Relaxed surfaces of TiMoC2 (P63/mmc)

Miller indices refer to the conventional cell with roughly a = 3.0 Å, c = 10.2 Å. A slab's termination, or an adsorbate's site, needn't be the most stable one. Unless it was free, the lattice is the bulk crystal's, which may come from another functional.

A (10-10) slab (16 C, 8 Mo and 8 Ti atoms), relaxed in r2SCAN:
32
Lattice="3.0136 0 0 0 10.2582 0 0 0 26.0093" pbc="T T F"
Mo 1.507 7.694 7.581
C 0 6.372 8.226
C 0 9.015 8.226
Ti 1.507 5.165 9.167
Ti 1.507 10.222 9.167
C 0 1.256 9.91
C 0 3.873 9.91
Mo 0 7.694 10.012
Mo 1.507 2.565 10.74
C 1.507 6.385 10.845
C 1.507 9.002 10.845
Ti 0 0.019 11.719
Ti 0 5.11 11.719
C 1.507 1.266 12.54
C 1.507 3.863 12.54
Mo 1.507 7.694 12.609
Mo 0 2.565 13.4
C 0 6.396 13.469
C 0 8.992 13.469
Ti 1.507 5.148 14.29
Ti 1.507 10.24 14.29
C 0 1.256 15.164
C 0 3.873 15.164
Mo 0 7.694 15.27
Mo 1.507 2.565 15.997
C 1.507 6.385 16.1
C 1.507 9.002 16.1
Ti 0 0.036 16.842
Ti 0 5.093 16.842
C 1.507 1.243 17.783
C 1.507 3.886 17.783
Mo 0 2.565 18.428

A (10-11) slab (20 C, 10 Mo and 10 Ti atoms), relaxed in r2SCAN with the first 16 atoms held:
40
Lattice="3.0136 0 0 1.5068 10.585 0 0 0 28.2908" pbc="T T F"
C 3.014 4.482 11.768
C 1.507 9.667 12.19
Ti 1.507 3.04 12.299
C 3.014 6.999 12.409
C 3.014 1.599 12.83
Mo 1.507 0.126 13.353
Ti 1.507 8.011 13.564
Mo 3.014 5.311 13.775
C 1.507 3.838 14.297
C 3.014 9.023 14.719
Ti 3.014 2.397 14.828
C 1.507 6.355 14.938
C 1.507 0.955 15.359
Mo 1.507 10.067 15.882
Ti 3.014 7.368 16.093
Mo 1.507 4.668 16.304
C 3.014 8.002 7.55
Ti 1.507 9.163 8.556
Mo 3.014 6.648 8.844
C 1.507 5.098 9.157
C 3.014 10.301 9.584
Ti 3.014 3.74 9.803
C 1.507 7.662 9.96
C 1.507 2.257 10.244
Mo 3.014 0.797 10.732
Ti 3.014 8.686 11.075
Mo 1.507 5.949 11.297
C 3.014 3.159 16.824
Ti 1.507 1.711 17.31
C 1.507 8.362 17.28
C 3.014 5.704 17.533
C 3.014 0.313 17.901
Mo 3.014 9.434 18.412
Ti 1.507 6.771 18.649
Mo 3.014 3.873 18.695
C 1.507 2.628 19.356
Ti 3.014 1.106 19.799
C 3.014 7.73 19.823
C 3.014 10.325 20.452
Mo 1.507 8.879 20.758

A (10-12) slab (20 C, 10 Mo and 10 Ti atoms), relaxed in r2SCAN:
40
Lattice="3.0136 0 0 0 11.5098 0 0 0 26.7031" pbc="T T F"
C 0 6.882 7.452
C 1.507 3.682 8.413
Mo 0 5.283 8.438
Ti 1.507 7.816 8.6
Ti 0 2.278 8.754
C 1.507 0.61 8.859
Mo 0 10.795 9.226
C 1.507 6.045 9.727
C 0 8.72 9.915
Mo 1.507 4.063 10.692
C 0 2.543 10.826
Ti 0 6.81 11.019
Ti 1.507 1.062 11.072
C 0 11.031 11.221
Mo 1.507 9.437 11.366
C 0 4.857 12.029
C 1.507 7.521 12.357
Mo 0 2.905 12.986
C 1.507 1.359 13.172
Ti 1.507 5.592 13.352
Ti 0 11.347 13.352
C 1.507 9.825 13.531
Mo 0 8.279 13.717
C 1.507 3.663 14.346
C 0 6.327 14.674
Mo 1.507 1.747 15.337
C 0 0.153 15.482
Ti 1.507 10.122 15.631
Ti 0 4.374 15.684
C 0 8.641 15.877
Mo 1.507 7.121 16.011
C 0 2.464 16.788
C 1.507 5.139 16.976
Mo 0 0.389 17.477
C 1.507 10.574 17.844
Ti 0 8.906 17.949
Ti 1.507 3.368 18.103
Mo 0 5.901 18.265
C 1.507 7.502 18.29
C 0 4.302 19.251

A (20-21) slab (32 C, 16 Mo and 16 Ti atoms), relaxed in r2SCAN with the first 28 atoms held:
64
Lattice="3.0136 0 0 1.5068 20.6817 0 0 0 26.8338" pbc="T T F"
C 1.507 18.548 11.233
Mo 1.507 6.864 11.501
Ti 3.014 14.606 11.609
Mo 3.014 1.666 11.717
C 1.507 10.664 11.984
C 3.014 5.466 12.2
C 1.507 13.24 12.312
Ti 3.014 19.694 12.256
C 3.014 8.042 12.528
Mo 1.507 17.04 12.796
Ti 1.507 4.1 12.903
Mo 3.014 11.842 13.011
C 3.014 0.158 13.279
C 3.014 15.642 13.495
C 3.014 2.734 13.607
Ti 1.507 9.188 13.551
C 3.014 18.218 13.822
Mo 3.014 6.534 14.09
Ti 1.507 14.276 14.198
Mo 1.507 1.336 14.306
C 3.014 10.334 14.573
C 1.507 5.136 14.789
Ti 1.507 19.364 14.845
C 3.014 12.911 14.901
C 1.507 7.713 15.117
Mo 3.014 16.711 15.385
Ti 3.014 3.771 15.492
Mo 1.507 11.513 15.6
C 3.014 8.452 7.571
Mo 1.507 17.676 7.837
C 3.014 16.274 8.298
Ti 1.507 9.711 8.429
C 3.014 18.912 8.64
Mo 3.014 7.25 9.017
Ti 1.507 14.949 9.082
C 3.014 10.97 9.325
C 1.507 5.743 9.522
C 3.014 13.571 9.673
Ti 1.507 19.989 9.739
C 1.507 8.399 9.997
Mo 3.014 17.363 10.23
Mo 1.507 12.161 10.335
Ti 3.014 4.476 10.354
C 1.507 0.477 10.678
C 1.507 15.958 10.892
C 1.507 3.07 11.012
Ti 3.014 9.541 10.998
C 3.014 20.508 15.882
Ti 3.014 8.902 16.134
C 1.507 15.308 16.092
C 1.507 2.426 16.217
C 1.507 17.9 16.428
Mo 1.507 6.068 16.568
Ti 3.014 13.936 16.708
Mo 3.014 1.029 16.886
C 1.507 9.986 17.191
C 3.014 4.907 17.389
Ti 3.014 19.076 17.37
C 1.507 12.631 17.52
Ti 1.507 3.438 18.012
Mo 3.014 11.238 17.989
C 1.507 20.158 18.473
C 3.014 2.14 18.805
Mo 1.507 0.722 19.266

A (10-13) slab (40 C, 20 Mo and 20 Ti atoms), relaxed in r2SCAN:
80
Lattice="6.0272 0 0 1.5068 12.9047 0 0 0 25.0731" pbc="T T F"
Ti 1.507 12.825 7.53
C 4.521 10.495 7.966
C 1.508 10.877 7.99
C 3.013 4.052 8.242
C 6.029 4.089 8.289
Mo 1.48 2.691 8.413
Mo 4.546 2.694 8.412
C 2.992 7.217 8.388
C 6.05 7.213 8.384
Ti 1.51 5.733 8.469
Ti 4.518 5.749 8.455
Mo 1.509 8.785 8.645
C 1.498 0.513 8.707
C 4.529 0.515 8.707
Mo 4.521 8.795 8.678
Ti 3.05 11.322 9.347
Ti 5.992 11.32 9.345
C 2.997 9.254 10.073
C 6.044 9.252 10.071
Mo 3.014 0.949 10.221
Mo 6.027 0.993 10.283
C 1.505 2.573 10.401
C 4.523 2.575 10.399
Ti 3.015 4.118 10.522
Ti 6.026 4.127 10.533
C 1.508 5.625 10.538
C 4.52 5.625 10.528
Mo 3.013 7.149 10.658
Mo 6.028 7.151 10.659
C 4.521 11.805 10.842
C 1.506 11.809 10.863
Ti 4.52 9.735 11.494
Ti 1.508 9.759 11.483
C 1.505 7.671 12.133
C 4.522 7.67 12.134
Mo 3.014 12.302 12.347
Mo 6.027 12.299 12.347
C 3.013 0.955 12.422
C 6.027 0.952 12.453
Ti 1.507 2.494 12.537
Ti 4.52 2.494 12.537
C 3.013 4.036 12.62
C 6.027 4.033 12.651
Mo 1.507 5.591 12.726
Mo 4.52 5.593 12.726
C 3.015 10.221 12.94
C 6.025 10.222 12.939
Ti 3.012 8.133 13.59
Ti 6.028 8.157 13.579
C 3.014 6.083 14.21
C 6.026 6.087 14.231
Mo 1.507 10.743 14.415
Mo 4.519 10.741 14.414
Ti 3.015 0.861 14.54
C 3.013 12.268 14.535
C 6.028 12.268 14.545
Ti 6.026 0.87 14.551
C 1.508 2.414 14.672
C 4.518 2.412 14.674
Mo 3.014 3.994 14.79
Mo 6.027 4.038 14.852
C 1.523 8.639 15
C 4.504 8.641 15.002
Ti 1.47 6.57 15.726
Ti 4.556 6.572 15.728
C 1.516 4.475 16.366
C 4.512 4.473 16.366
Mo 3.011 9.107 16.428
Mo 6.027 9.098 16.395
Ti 6.03 12.144 16.618
Ti 3.01 12.159 16.604
Mo 1.533 2.297 16.66
Mo 4.495 2.294 16.661
C 1.528 10.675 16.685
C 4.498 10.68 16.689
C 3.012 0.898 16.784
C 6.028 0.935 16.831
C 3.012 7.015 17.083
C 6.026 7.397 17.107
Ti 3.013 5.067 17.544

A (20-23) slab (36 C, 18 Mo and 18 Ti atoms), relaxed in r2SCAN with the first 27 atoms held:
72
Lattice="3.0136 0 0 1.5068 21.9596 0 0 0 27.0382" pbc="T T F"
C 3.014 3.493 11.301
Ti 1.507 2 11.662
C 3.014 0.508 12.023
C 3.014 5.92 12.227
Mo 3.014 15.531 12.17
C 1.507 8.596 12.317
Ti 1.507 18.238 12.272
Mo 3.014 20.944 12.373
C 1.507 14.008 12.52
Ti 3.014 12.515 12.881
C 1.507 11.022 13.243
Mo 3.014 4.086 13.389
C 1.507 16.434 13.446
Ti 1.507 6.792 13.491
C 3.014 19.11 13.536
Mo 3.014 9.499 13.592
C 1.507 2.563 13.739
Ti 3.014 1.07 14.1
C 3.014 21.537 14.462
Mo 1.507 14.601 14.608
C 1.507 4.989 14.665
Ti 3.014 17.307 14.71
C 3.014 7.665 14.755
Mo 1.507 20.013 14.812
C 3.014 13.077 14.958
Ti 1.507 11.584 15.32
C 3.014 10.092 15.681
C 3.014 7.464 7.517
Mo 3.014 5.975 8.638
Ti 1.507 8.508 8.649
C 1.507 18.01 8.705
C 1.507 4.37 8.763
Ti 3.014 3.007 9.262
C 1.507 1.344 9.537
C 3.014 9.52 9.796
Mo 1.507 16.493 9.838
Ti 3.014 19.03 9.757
C 1.507 6.847 9.866
C 3.014 14.915 9.991
Mo 3.014 0.068 10.054
Ti 1.507 13.493 10.483
C 3.014 11.97 10.759
Mo 1.507 4.99 10.997
C 3.014 17.389 11.042
C 1.507 20.06 10.999
Ti 3.014 7.743 11.094
Mo 1.507 10.457 11.057
Mo 1.507 3.196 15.852
Ti 3.014 5.833 15.933
Mo 1.507 8.6 15.986
C 3.014 15.489 15.957
C 1.507 18.164 16.007
C 3.014 1.628 16.176
Ti 1.507 0.123 16.488
Mo 3.014 13.523 16.928
C 1.507 20.621 16.908
C 1.507 6.734 17.146
C 3.014 4.07 17.219
Ti 1.507 16.429 17.187
Mo 3.014 19.105 17.253
C 1.507 12.243 17.446
Ti 3.014 10.586 17.716
Mo 3.014 2.111 18.12
C 1.507 9.224 18.213
Ti 1.507 5.094 18.444
Mo 3.014 7.628 18.35
C 3.014 17.252 18.457
C 1.507 0.799 18.623
Ti 1.507 21.191 18.886
C 3.014 19.762 19.377
C 3.014 6.139 19.496
Mo 1.507 18.29 19.514
